Relaxed point defects in InGa3N4 (Pmc21)

Each is one defect in a periodic cell, named by the atoms that it adds and removes. Nearby atoms may have rearranged, and its site needn't be the most stable one. Unless it was free, the lattice is the bulk crystal's, which may come from another functional.

One interstitial N atom (Ga36In12N49, charge +3), loosely relaxed in r2SCAN:
97
Lattice="0 0 -10.6359 9.7755 0 -5.318 0 -11.3755 0" pbc="T T T"
N 8.157 -6.657 -13.996
N 6.52 -4.013 -13.954
N 8.184 -0.773 -14.012
N 6.518 -9.409 -13.811
In 6.516 -1.949 -13.424
Ga 8.153 -10.358 -13.298
Ga 6.518 -7.513 -13.314
Ga 8.167 -4.833 -13.297
N 1.622 -10.578 -11.387
N 4.883 -10.559 -11.38
N 8.152 -10.558 -11.379
N 3.254 -7.402 -11.355
N 6.516 -7.4 -11.352
N 1.628 -4.706 -11.339
N 4.88 -4.722 -11.335
N 8.16 -4.721 -11.333
N 6.519 -1.992 -11.251
N 3.261 -1.963 -11.139
Ga 4.897 -1 -10.873
Ga 8.139 -0.999 -10.873
In 3.246 -9.427 -10.674
Ga 1.632 -6.554 -10.666
Ga 4.885 -6.563 -10.668
Ga 8.149 -6.564 -10.67
Ga 3.264 -3.864 -10.66
Ga 6.519 -3.866 -10.698
Ga 1.638 -0.965 -10.656
In 0.015 -9.43 -10.631
In 6.517 -9.425 -10.646
N 6.517 -0.299 -9.206
N 4.871 -6.672 -8.69
N 8.166 -6.672 -8.691
N 1.63 -6.643 -8.689
N 6.519 -4.074 -8.726
N 0.006 -3.951 -8.686
N 3.278 -3.96 -8.692
N 9.76 -3.961 -8.692
N 1.704 -0.783 -8.733
N 5.343 -0.765 -8.742
N 7.697 -0.755 -8.732
N 0.014 -9.41 -8.492
N 3.25 -9.406 -8.517
N 6.518 -9.301 -8.468
Ga 1.635 -10.375 -7.976
Ga 0.006 -7.518 -7.994
Ga 3.241 -7.51 -7.997
Ga 6.519 -7.441 -7.97
Ga 4.862 -4.878 -8
Ga 8.176 -4.877 -8
Ga 1.623 -4.821 -7.995
In 3.219 -1.982 -7.972
In 0.035 -1.927 -8.003
Ga 4.884 -10.166 -7.911
Ga 8.152 -10.174 -7.914
In 6.516 -2.335 -7.647
N 1.64 -10.578 -6.069
N 4.894 -10.578 -6.07
N 8.144 -10.579 -6.069
N 0.006 -7.401 -6.035
N 3.258 -7.409 -6.037
N 6.519 -7.388 -6.013
N 1.637 -4.706 -6.022
N 4.893 -4.712 -6.024
N 8.148 -4.712 -6.023
N 0.002 -1.961 -5.818
N 3.275 -1.948 -5.848
N 9.765 -1.949 -5.849
N 6.521 -1.984 -5.631
In 0.014 -9.427 -5.354
In 3.247 -9.429 -5.313
In 6.519 -9.418 -5.309
Ga 1.631 -6.554 -5.348
Ga 4.879 -6.563 -5.331
Ga 8.159 -6.562 -5.328
Ga 0.002 -3.863 -5.342
Ga 3.264 -3.856 -5.33
Ga 1.626 -0.963 -5.335
Ga 4.867 -0.955 -5.286
Ga 8.176 -0.954 -5.282
Ga 6.521 -3.942 -5.233
N 4.878 -6.658 -3.362
N 1.627 -6.645 -3.37
N 3.255 -3.953 -3.369
N 1.554 -0.783 -3.413
N 4.849 -0.773 -3.381
N 0.01 -9.407 -3.197
N 3.246 -9.411 -3.175
Ga 1.628 -10.375 -2.657
Ga 4.883 -10.36 -2.663
Ga 0.018 -7.511 -2.675
Ga 3.254 -7.519 -2.678
Ga 1.64 -4.822 -2.676
Ga 4.874 -4.834 -2.664
In 0.036 -1.98 -2.657
In 3.225 -1.927 -2.688
N 0.003 -7.409 -0.716
Ga 0.001 -3.854 -0.01

One interstitial N atom (Ga36In12N49, charge -1), loosely relaxed in r2SCAN:
97
Lattice="0 0 -10.6359 9.7755 0 -5.318 0 -11.3755 0" pbc="T T T"
N 8.157 -6.675 -13.979
N 6.537 -3.969 -14.03
N 9.743 -3.954 -13.997
N 8.179 -0.783 -14.037
N 6.533 -9.416 -13.805
In 6.532 -1.922 -13.353
Ga 4.906 -10.39 -13.287
Ga 8.161 -10.389 -13.288
Ga 6.533 -7.536 -13.286
Ga 8.142 -4.823 -13.318
N 1.649 -10.595 -11.366
N 4.903 -10.565 -11.379
N 8.162 -10.565 -11.381
N 4.911 -4.731 -11.365
N 8.154 -4.729 -11.358
N 3.275 -7.419 -11.323
N 6.532 -7.418 -11.323
N 1.664 -4.73 -11.32
N 6.534 -1.904 -11.222
N 3.286 -1.968 -11.126
In 0.027 -9.456 -10.627
In 3.276 -9.458 -10.627
In 6.533 -9.454 -10.621
Ga 1.648 -6.559 -10.635
Ga 4.908 -6.543 -10.648
Ga 8.157 -6.544 -10.646
Ga 3.301 -3.86 -10.617
Ga 9.766 -3.859 -10.616
Ga 0.035 -3.845 -10.637
Ga 6.531 -3.763 -10.644
Ga 1.645 -1.002 -10.627
Ga 4.919 -0.977 -10.633
Ga 8.148 -0.977 -10.633
N 5.755 -3.576 -8.807
N 7.332 -3.564 -8.795
N 1.615 -6.662 -8.658
N 8.186 -6.652 -8.66
N 4.88 -6.649 -8.661
N 3.106 -3.979 -8.67
N 1.653 -0.809 -8.709
N 4.875 -0.668 -8.739
N 8.187 -0.665 -8.74
N 0.018 -9.422 -8.478
N 3.243 -9.388 -8.477
N 6.535 -9.357 -8.467
Ga 1.645 -10.412 -7.966
Ga 4.887 -10.318 -7.968
Ga 8.184 -10.318 -7.966
Ga 0.005 -7.542 -7.966
Ga 3.246 -7.522 -7.976
Ga 6.533 -7.477 -7.975
Ga 1.553 -4.825 -7.972
In 9.72 -1.951 -8.025
In 0.023 -1.927 -7.959
In 3.339 -1.946 -8.024
Ga 4.712 -4.833 -7.946
Ga 8.361 -4.837 -7.943
In 6.532 -1.734 -7.93
N 4.902 -10.572 -6.054
N 8.165 -10.573 -6.053
N 1.642 -10.595 -6.048
N 0.016 -7.418 -6.002
N 3.269 -7.417 -6.011
N 6.533 -7.406 -6.01
N 1.629 -4.728 -6.001
N 4.882 -4.742 -5.985
N 8.189 -4.746 -5.981
N 0.005 -1.969 -5.809
N 3.274 -1.967 -5.85
N 6.532 -1.947 -5.8
Ga 6.536 -3.855 -5.366
In 0.014 -9.459 -5.31
In 3.264 -9.455 -5.31
In 6.533 -9.447 -5.318
Ga 1.643 -6.558 -5.316
Ga 4.9 -6.571 -5.314
Ga 8.168 -6.574 -5.312
Ga 3.258 -3.843 -5.32
Ga 1.644 -1.002 -5.308
Ga 4.881 -0.981 -5.308
Ga 8.184 -0.982 -5.309
N 0.19 -3.983 -3.354
N 3.327 -3.954 -3.365
N 1.632 -0.812 -3.39
N 4.882 -0.784 -3.401
N 1.677 -6.662 -3.339
N 4.909 -6.674 -3.344
N 0.051 -9.388 -3.158
N 3.275 -9.423 -3.16
Ga 0.048 -7.522 -2.658
Ga 3.287 -7.543 -2.651
Ga 1.742 -4.825 -2.655
Ga 4.929 -4.821 -2.687
Ga 1.65 -10.414 -2.648
In 3.263 -1.929 -2.641
N 0.022 -7.419 -0.692
N 0.015 -1.968 -0.532

One interstitial N atom (Ga36In12N49, charge -3), loosely relaxed in r2SCAN:
97
Lattice="0 0 -10.6359 9.7755 0 -5.318 0 -11.3755 0" pbc="T T T"
N 6.542 -3.978 -14.057
N 9.752 -3.978 -14.057
N 8.144 -0.799 -14.091
N 8.145 -6.683 -14.022
N 6.516 -9.423 -13.8
N 9.773 -9.423 -13.798
Ga 4.897 -10.417 -13.29
Ga 8.144 -10.428 -13.291
Ga 6.531 -7.542 -13.285
Ga 9.76 -7.541 -13.282
Ga 4.959 -4.808 -13.283
Ga 8.146 -4.829 -13.341
In 6.513 -1.941 -13.349
N 8.146 -10.654 -11.387
N 1.621 -10.571 -11.383
N 4.878 -10.568 -11.375
N 8.146 -4.791 -11.416
N 6.51 -7.452 -11.324
N 3.261 -7.427 -11.323
N 1.693 -4.746 -11.269
N 4.924 -4.718 -11.311
N 6.422 -1.931 -11.258
N 3.234 -1.966 -11.153
Ga 8.145 -6.559 -10.67
Ga 1.606 -0.992 -10.668
Ga 4.871 -0.986 -10.663
In 3.26 -9.458 -10.63
In 6.551 -9.503 -10.619
In 9.745 -9.506 -10.619
In 0.013 -9.411 -10.63
Ga 1.643 -6.559 -10.612
Ga 4.896 -6.545 -10.637
Ga 3.3 -3.852 -10.611
Ga 6.625 -3.776 -10.501
Ga 9.665 -3.775 -10.505
Ga 8.146 -1.147 -10.526
N 8.147 -2.926 -9.454
N 1.64 -0.796 -8.753
N 4.802 -6.7 -8.668
N 8.147 -6.576 -8.691
N 3.156 -3.96 -8.653
N 4.905 -0.786 -8.738
N 8.144 -0.508 -8.669
N 1.61 -6.676 -8.639
N 6.212 -4.105 -8.553
N 3.242 -9.446 -8.482
N 6.488 -9.311 -8.472
Ga 8.149 -4.607 -8.142
In 6.606 -1.971 -8.098
In 9.688 -1.97 -8.098
Ga 1.618 -10.417 -7.977
Ga 4.913 -10.388 -7.983
Ga 3.227 -7.575 -7.964
Ga 6.5 -7.424 -8.004
Ga 1.558 -4.811 -7.962
In 0 -1.941 -8.03
In 3.282 -1.926 -7.994
Ga 8.148 -10.223 -7.927
Ga 4.702 -4.889 -7.912
N 1.641 -10.568 -6.061
N 4.897 -10.571 -6.066
N 8.146 -4.685 -6.071
N 8.148 -10.509 -6.017
N 0.004 -7.453 -6.003
N 3.256 -7.426 -6.003
N 6.508 -7.375 -6.026
N 1.592 -4.72 -5.991
N 4.826 -4.745 -5.949
N 6.525 -1.95 -5.883
N 9.768 -1.952 -5.886
N 0.096 -1.927 -5.941
N 3.284 -1.967 -5.837
Ga 8.147 -6.509 -5.374
Ga 6.504 -3.844 -5.397
Ga 8.148 -0.966 -5.377
In 3.258 -9.459 -5.312
In 6.506 -9.411 -5.314
Ga 4.876 -6.559 -5.295
Ga 1.619 -6.547 -5.317
Ga 3.216 -3.852 -5.294
Ga 1.649 -0.986 -5.346
Ga 4.91 -0.992 -5.348
N 1.608 -0.784 -3.421
N 4.872 -0.794 -3.433
N 1.713 -6.7 -3.348
N 4.906 -6.674 -3.322
N 3.359 -3.957 -3.336
N 3.274 -9.445 -3.164
N 0.031 -9.31 -3.154
N 0.308 -4.102 -3.24
Ga 1.605 -10.388 -2.665
Ga 0.018 -7.424 -2.682
In 3.231 -1.924 -2.674
Ga 3.291 -7.574 -2.648
Ga 1.816 -4.889 -2.597
N 0.01 -7.376 -0.704
Ga 0.014 -3.846 -0.08

One interstitial N atom (Ga36In12N49, charge +2, atomic moments summing to 0.7 μB), loosely relaxed in r2SCAN:
97
Lattice="0 0 -10.6359 9.7755 0 -5.318 0 -11.3755 0" pbc="T T T"
N 8.157 -6.667 -13.966
N 6.529 -3.951 -13.993
N 9.767 -3.941 -13.976
N 8.195 -0.762 -14.026
N 6.533 -9.407 -13.804
In 6.536 -1.862 -13.384
Ga 4.903 -10.368 -13.284
Ga 8.166 -10.364 -13.285
Ga 6.531 -7.533 -13.286
Ga 8.167 -4.828 -13.343
N 1.64 -10.589 -11.379
N 4.904 -10.574 -11.375
N 8.163 -10.567 -11.378
N 4.87 -4.734 -11.377
N 3.268 -7.408 -11.334
N 6.53 -7.401 -11.319
N 1.648 -4.719 -11.327
N 8.151 -4.705 -11.334
N 6.538 -1.92 -11.204
Ga 6.494 -3.794 -11.069
N 3.284 -1.966 -11.13
In 3.266 -9.453 -10.657
Ga 4.894 -6.572 -10.661
Ga 4.904 -0.972 -10.65
Ga 8.175 -0.965 -10.65
In 0.021 -9.456 -10.632
In 6.533 -9.447 -10.64
Ga 1.643 -6.558 -10.642
Ga 8.155 -6.549 -10.645
Ga 0.05 -3.829 -10.604
Ga 3.256 -3.843 -10.644
Ga 1.653 -0.982 -10.627
N 6.001 -3.91 -8.898
N 1.624 -6.65 -8.665
N 4.873 -6.688 -8.673
N 8.166 -6.635 -8.653
N 3.182 -3.962 -8.673
N 1.646 -0.794 -8.717
N 4.877 -0.745 -8.737
N 8.233 -0.699 -8.745
N 0.017 -9.405 -8.484
N 3.244 -9.413 -8.506
N 6.536 -9.387 -8.485
N 7.083 -3.644 -8.431
Ga 1.633 -10.398 -7.972
Ga 4.868 -10.321 -7.986
Ga 8.214 -10.296 -7.979
Ga 3.219 -7.567 -7.983
Ga 0.01 -7.534 -7.967
Ga 6.53 -7.516 -7.959
Ga 1.568 -4.824 -7.972
In 0.027 -1.908 -7.952
In 3.277 -1.913 -7.983
Ga 4.573 -4.985 -7.888
Ga 8.501 -4.957 -7.811
In 6.57 -1.444 -7.8
N 1.647 -10.587 -6.059
N 4.905 -10.586 -6.079
N 8.163 -10.584 -6.073
N 0.007 -7.394 -6.004
N 3.268 -7.414 -6.023
N 6.535 -7.415 -6.005
N 1.632 -4.717 -6.005
N 4.89 -4.73 -6.011
N 8.201 -4.745 -5.937
N 0.015 -1.963 -5.805
N 3.27 -1.963 -5.836
N 6.539 -1.95 -5.771
In 3.272 -9.458 -5.318
In 6.53 -9.464 -5.317
In 0.024 -9.444 -5.337
Ga 1.645 -6.556 -5.323
Ga 4.903 -6.594 -5.318
Ga 8.165 -6.603 -5.288
Ga 6.539 -3.855 -5.338
Ga 0.017 -3.839 -5.313
Ga 3.248 -3.831 -5.318
Ga 1.645 -0.979 -5.306
Ga 4.856 -0.965 -5.29
Ga 8.222 -0.964 -5.281
N 4.905 -6.669 -3.355
N 3.298 -3.94 -3.37
N 1.657 -0.786 -3.396
N 4.88 -0.763 -3.398
N 1.663 -6.646 -3.348
N 0.102 -3.957 -3.344
N 0.054 -9.384 -3.184
N 3.279 -9.406 -3.17
Ga 1.66 -10.387 -2.654
Ga 0.06 -7.54 -2.66
Ga 3.278 -7.534 -2.661
Ga 1.722 -4.819 -2.666
Ga 4.888 -4.834 -2.741
In 0.029 -1.906 -2.664
In 3.276 -1.91 -2.645
N 0.016 -7.412 -0.699
N 0.026 -1.966 -0.514

One interstitial N atom (Ga36In12N49, charge -2, atomic moments summing to 0.8 μB), loosely relaxed in r2SCAN:
97
Lattice="0 0 -10.6359 9.7755 0 -5.318 0 -11.3755 0" pbc="T T T"
N 8.144 -0.799 -14.073
N 8.146 -6.676 -14.024
N 6.543 -3.972 -14.049
N 9.75 -3.971 -14.047
N 6.517 -9.421 -13.801
N 9.771 -9.42 -13.799
Ga 4.896 -10.409 -13.289
Ga 8.144 -10.42 -13.287
Ga 6.53 -7.54 -13.295
Ga 9.762 -7.539 -13.291
Ga 4.954 -4.815 -13.303
Ga 8.146 -4.829 -13.343
In 6.519 -1.94 -13.322
In 9.768 -1.939 -13.319
N 1.621 -10.574 -11.378
N 4.884 -10.58 -11.374
N 8.145 -10.643 -11.38
N 8.15 -4.777 -11.404
N 3.26 -7.426 -11.33
N 6.513 -7.443 -11.332
N 1.678 -4.737 -11.295
N 4.909 -4.726 -11.334
N 3.245 -1.963 -11.151
N 6.464 -1.958 -11.203
Ga 8.147 -6.564 -10.672
Ga 1.613 -0.989 -10.652
In 3.262 -9.46 -10.634
In 6.543 -9.492 -10.626
In 9.75 -9.493 -10.626
In 0.01 -9.415 -10.631
Ga 1.64 -6.559 -10.628
Ga 4.892 -6.552 -10.647
Ga 3.29 -3.848 -10.625
Ga 6.58 -3.832 -10.56
Ga 9.718 -3.831 -10.559
Ga 4.882 -0.992 -10.648
Ga 8.145 -1.107 -10.527
N 8.144 -3.026 -9.311
N 1.612 -6.673 -8.655
N 4.819 -6.681 -8.674
N 8.148 -6.578 -8.693
N 3.151 -3.952 -8.669
N 1.627 -0.799 -8.735
N 4.898 -0.778 -8.728
N 8.144 -0.551 -8.664
N 6.212 -4.059 -8.616
N 3.242 -9.436 -8.484
N 6.49 -9.324 -8.477
Ga 8.15 -4.648 -8.12
Ga 1.617 -10.41 -7.975
Ga 4.903 -10.379 -7.977
Ga 3.232 -7.562 -7.975
Ga 6.503 -7.438 -8.005
Ga 1.563 -4.817 -7.98
In 3.274 -1.92 -7.991
In 6.577 -1.941 -8.048
In 9.715 -1.94 -8.048
Ga 8.146 -10.239 -7.935
Ga 4.704 -4.866 -7.944
N 1.633 -10.58 -6.059
N 4.895 -10.574 -6.06
N 8.146 -4.685 -6.078
N 8.147 -10.519 -6.025
N 0.005 -7.443 -6.01
N 3.258 -7.426 -6.012
N 6.51 -7.379 -6.031
N 1.612 -4.728 -6.012
N 4.842 -4.737 -5.982
N 0.053 -1.955 -5.882
N 9.77 -1.952 -5.866
N 6.523 -1.95 -5.865
N 3.273 -1.964 -5.835
Ga 8.147 -6.517 -5.376
Ga 6.508 -3.843 -5.387
Ga 8.148 -0.962 -5.358
In 3.254 -9.46 -5.315
In 6.508 -9.415 -5.315
Ga 1.627 -6.554 -5.325
Ga 4.879 -6.558 -5.312
Ga 3.233 -3.849 -5.309
Ga 1.637 -0.991 -5.33
Ga 4.902 -0.989 -5.333
N 1.697 -6.68 -3.352
N 3.363 -3.952 -3.353
N 1.616 -0.777 -3.41
N 4.883 -0.796 -3.416
N 4.905 -6.672 -3.338
N 0.308 -4.053 -3.297
N 3.272 -9.436 -3.165
N 0.025 -9.322 -3.159
Ga 1.611 -10.379 -2.659
Ga 3.286 -7.562 -2.656
Ga 0.015 -7.439 -2.681
In 3.238 -1.921 -2.672
Ga 1.813 -4.865 -2.622
N 0.007 -7.38 -0.708
Ga 0.009 -3.844 -0.066

One interstitial Ga atom (Ga37In12N48, charge +3), loosely relaxed in r2SCAN:
97
Lattice="0 0 -10.6359 9.7755 0 -5.318 0 -11.3755 0" pbc="T T T"
N 8.176 -6.635 -14.034
N 6.526 -3.974 -13.981
N 8.16 -0.792 -13.981
N 6.524 -9.376 -13.701
N 9.761 -9.422 -13.746
Ga 6.525 -7.413 -13.4
Ga 8.173 -4.807 -13.321
In 6.523 -1.949 -13.304
Ga 4.903 -10.401 -13.246
Ga 8.148 -10.402 -13.247
N 1.652 -10.564 -11.353
N 6.521 -7.131 -11.434
N 8.046 -10.606 -11.251
N 3.279 -7.41 -11.336
N 9.77 -7.409 -11.338
N 1.622 -4.733 -11.344
N 4.868 -4.653 -11.343
N 8.181 -4.651 -11.343
N 5.006 -10.606 -11.249
N 3.158 -1.996 -11.201
N 6.526 -1.926 -11.113
In 6.526 -9.069 -10.938
Ga 1.628 -6.565 -10.656
Ga 4.841 -6.469 -10.65
Ga 8.204 -6.47 -10.655
Ga 4.73 -1.13 -10.738
Ga 8.322 -1.13 -10.736
In 0.026 -9.432 -10.587
In 3.278 -9.442 -10.615
In 9.772 -9.441 -10.616
Ga 3.22 -3.864 -10.648
Ga 6.524 -3.854 -10.647
Ga 1.593 -0.962 -10.637
Ga 6.526 -11.229 -9.695
N 4.997 -0.761 -8.76
N 8.053 -0.761 -8.759
N 1.635 -6.66 -8.68
N 4.892 -6.678 -8.685
N 8.156 -6.678 -8.689
N 0.019 -3.97 -8.703
N 3.274 -3.956 -8.685
N 6.526 -4.005 -8.693
N 9.774 -3.958 -8.688
N 1.686 -0.779 -8.721
N 6.528 -9.51 -8.61
N 3.238 -9.405 -8.472
Ga 0.005 -7.516 -7.984
Ga 3.249 -7.52 -7.98
Ga 6.525 -7.532 -8.015
Ga 1.638 -4.825 -8.001
Ga 4.891 -4.839 -7.995
Ga 8.16 -4.841 -7.995
In 0.054 -1.948 -8.048
In 3.279 -1.934 -7.973
In 9.772 -1.936 -7.974
Ga 1.624 -10.386 -7.945
Ga 4.796 -10.335 -7.872
Ga 8.259 -10.335 -7.871
In 6.525 -2.069 -7.859
N 6.523 -7.444 -6.052
N 1.624 -10.563 -6.033
N 4.897 -10.57 -6
N 8.153 -10.57 -6
N 3.263 -7.425 -6.025
N 1.657 -4.732 -6.027
N 4.906 -4.718 -6.028
N 8.148 -4.72 -6.029
N 0.118 -1.996 -5.884
N 6.525 -1.966 -5.758
N 9.751 -1.95 -5.829
N 3.3 -1.95 -5.827
Ga 4.884 -6.559 -5.367
Ga 8.165 -6.563 -5.372
In 3.251 -9.432 -5.268
In 6.524 -9.436 -5.25
Ga 1.648 -6.564 -5.338
Ga 0.056 -3.866 -5.333
Ga 3.278 -3.859 -5.341
Ga 6.528 -3.878 -5.299
Ga 1.681 -0.961 -5.319
Ga 4.904 -0.978 -5.268
Ga 8.147 -0.98 -5.27
N 1.64 -6.659 -3.361
N 4.872 -6.634 -3.394
N 3.255 -3.969 -3.383
N 1.587 -0.777 -3.403
N 4.885 -0.791 -3.343
N 0.038 -9.403 -3.156
N 3.29 -9.422 -3.11
Ga 0.026 -7.518 -2.664
Ga 3.27 -7.517 -2.664
Ga 1.637 -4.824 -2.682
Ga 4.88 -4.806 -2.684
In 3.217 -1.947 -2.727
Ga 1.653 -10.384 -2.629
N 0.012 -7.426 -0.709
Ga 0 -3.859 -0.025

One interstitial Ga atom (Ga37In12N48, charge +1), loosely relaxed in r2SCAN:
97
Lattice="0 0 -10.6359 9.7755 0 -5.318 0 -11.3755 0" pbc="T T T"
N 8.139 -0.886 -14.064
N 8.164 -6.621 -13.993
N 6.498 -3.964 -14.002
N 6.515 -9.406 -13.795
Ga 8.197 -10.461 -13.444
Ga 6.491 -7.453 -13.422
Ga 8.143 -4.78 -13.325
In 6.502 -1.934 -13.276
N 8.23 -10.742 -11.562
N 6.455 -7.29 -11.481
N 1.647 -10.571 -11.385
N 4.855 -10.61 -11.443
N 3.247 -7.414 -11.334
N 1.63 -4.717 -11.332
N 4.859 -4.691 -11.325
N 8.14 -4.686 -11.343
In 6.56 -9.472 -11.192
N 6.505 -1.971 -11.126
N 3.252 -1.945 -11.145
Ga 8.123 -6.527 -10.789
Ga 4.87 -6.536 -10.676
In 0.052 -9.426 -10.632
In 3.288 -9.449 -10.637
Ga 1.645 -6.539 -10.636
Ga 3.242 -3.823 -10.643
Ga 6.495 -3.85 -10.648
Ga 1.617 -0.979 -10.646
Ga 4.884 -0.982 -10.635
Ga 8.15 -1.016 -10.645
Ga 7.857 -8.618 -9.263
N 1.628 -6.635 -8.675
N 4.845 -6.617 -8.672
N 0 -3.95 -8.684
N 6.505 -3.982 -8.686
N 9.759 -4.001 -8.686
N 3.235 -3.927 -8.682
N 1.61 -0.778 -8.734
N 4.892 -0.754 -8.726
N 8.139 -0.813 -8.712
N 8.104 -6.702 -8.646
N 0.028 -9.395 -8.499
N 3.28 -9.4 -8.49
N 9.714 -9.389 -8.454
Ga 1.652 -10.388 -7.994
N 6.557 -9.35 -8.022
Ga 0.004 -7.507 -8.007
Ga 3.23 -7.516 -7.992
Ga 1.621 -4.8 -7.989
Ga 4.847 -4.771 -7.995
Ga 8.129 -4.797 -7.983
In 3.249 -1.887 -7.992
In 6.491 -1.941 -8.003
Ga 4.892 -10.377 -7.941
In 0.009 -1.923 -7.949
Ga 8.182 -10.56 -7.765
Ga 6.337 -7.387 -7.748
N 1.661 -10.599 -6.079
N 4.867 -10.602 -6.023
N 0.016 -7.394 -6.047
N 3.248 -7.404 -6.033
N 1.627 -4.718 -6.014
N 4.862 -4.693 -6.023
N 8.141 -4.698 -6.016
N 8.196 -10.631 -5.897
N 6.482 -7.327 -5.859
N 6.506 -1.973 -5.86
N 0.018 -1.984 -5.8
N 3.252 -1.959 -5.843
In 0 -9.505 -5.467
In 6.51 -9.446 -5.375
In 3.256 -9.434 -5.337
Ga 1.625 -6.551 -5.345
Ga 4.813 -6.496 -5.293
Ga 8.161 -6.509 -5.306
Ga 0.004 -3.858 -5.329
Ga 3.24 -3.827 -5.33
Ga 6.495 -3.843 -5.33
Ga 8.154 -1.077 -5.306
Ga 1.638 -0.99 -5.317
Ga 4.885 -1.006 -5.322
N 1.638 -6.641 -3.36
N 4.827 -6.616 -3.359
N 3.237 -3.942 -3.364
N 1.613 -0.777 -3.406
N 4.881 -0.819 -3.414
N 3.23 -9.395 -3.192
Ga 1.632 -10.389 -2.658
Ga 4.836 -10.414 -2.74
Ga 3.253 -7.522 -2.658
Ga 1.633 -4.805 -2.669
Ga 4.864 -4.791 -2.662
In 0.009 -1.96 -2.691
In 3.244 -1.912 -2.656
Ga 0.084 -7.467 -2.591
N 0 -7.386 -0.67
N 0.016 -1.978 -0.547
Ga 0.009 -3.841 -0.011

One interstitial Ga atom (Ga37In12N48, charge +2, atomic moments summing to 0.8 μB), loosely relaxed in r2SCAN:
97
Lattice="0 0 -10.6359 9.7755 0 -5.318 0 -11.3755 0" pbc="T T T"
In 9.774 -9.455 -15.925
N 8.138 -6.632 -13.981
N 6.5 -3.952 -14.003
N 9.774 -3.954 -14.004
N 8.136 -0.827 -14.041
N 6.497 -9.408 -13.767
Ga 8.141 -10.429 -13.341
Ga 6.501 -7.494 -13.341
Ga 9.774 -7.498 -13.336
Ga 8.137 -4.774 -13.339
In 6.495 -1.92 -13.296
N 8.14 -10.661 -11.427
N 1.595 -10.577 -11.397
N 4.797 -10.624 -11.421
N 6.478 -7.377 -11.368
N 8.137 -4.669 -11.354
N 3.248 -7.408 -11.336
N 1.624 -4.715 -11.332
N 4.87 -4.708 -11.327
N 3.241 -1.961 -11.163
N 6.495 -1.964 -11.143
In 6.435 -9.513 -10.898
Ga 8.138 -6.481 -10.8
In 3.22 -9.441 -10.655
Ga 4.862 -6.539 -10.653
Ga 1.613 -0.991 -10.66
Ga 1.651 -6.529 -10.618
Ga 3.243 -3.833 -10.647
Ga 6.49 -3.84 -10.649
Ga 4.862 -1.007 -10.638
Ga 8.139 -1.026 -10.636
Ga 8.134 -8.502 -9.294
N 1.617 -0.789 -8.751
N 1.628 -6.635 -8.663
N 4.835 -6.623 -8.668
N 6.507 -3.987 -8.687
N 9.765 -3.988 -8.688
N 3.243 -3.941 -8.684
N 4.889 -0.776 -8.731
N 8.135 -0.844 -8.714
N 8.138 -6.68 -8.627
N 0.004 -9.409 -8.454
N 3.271 -9.396 -8.508
N 6.559 -9.367 -8.459
N 9.714 -9.367 -8.456
Ga 1.663 -10.406 -8.021
Ga 4.872 -10.391 -7.989
Ga 3.226 -7.519 -7.979
Ga 1.623 -4.796 -7.986
Ga 4.854 -4.783 -7.985
Ga 8.137 -4.774 -7.975
In 6.485 -1.954 -7.988
In 0.002 -1.922 -7.978
In 3.243 -1.906 -7.994
Ga 8.133 -10.565 -7.838
Ga 6.345 -7.433 -7.834
N 1.701 -10.623 -6.103
N 4.907 -10.576 -6.081
N 8.137 -10.602 -5.971
N 0.024 -7.379 -6.044
N 3.253 -7.409 -6.02
N 1.63 -4.709 -6.01
N 4.875 -4.714 -6.014
N 8.137 -4.717 -6.01
N 6.491 -7.399 -5.938
N 0.007 -1.966 -5.825
N 3.26 -1.96 -5.846
N 6.509 -1.97 -5.846
N 9.768 -1.971 -5.848
In 0.066 -9.514 -5.564
In 6.503 -9.454 -5.285
In 3.279 -9.441 -5.338
Ga 1.641 -6.539 -5.333
Ga 4.847 -6.527 -5.299
Ga 8.138 -6.534 -5.309
Ga 0.008 -3.841 -5.333
Ga 3.255 -3.832 -5.33
Ga 6.497 -3.843 -5.327
Ga 1.64 -1.007 -5.32
Ga 4.887 -0.991 -5.341
Ga 8.139 -1.037 -5.302
N 3.254 -3.939 -3.367
N 1.607 -0.776 -3.413
N 4.879 -0.787 -3.433
N 1.664 -6.623 -3.349
N 4.87 -6.631 -3.345
N 3.227 -9.394 -3.191
Ga 1.629 -10.392 -2.669
Ga 4.834 -10.405 -2.701
Ga 3.275 -7.517 -2.66
Ga 1.645 -4.782 -2.668
Ga 4.875 -4.793 -2.666
In 0.01 -1.954 -2.672
In 3.254 -1.905 -2.675
Ga 0.152 -7.431 -2.517
N 0.007 -7.4 -0.622
Ga 0.001 -3.844 -0.009
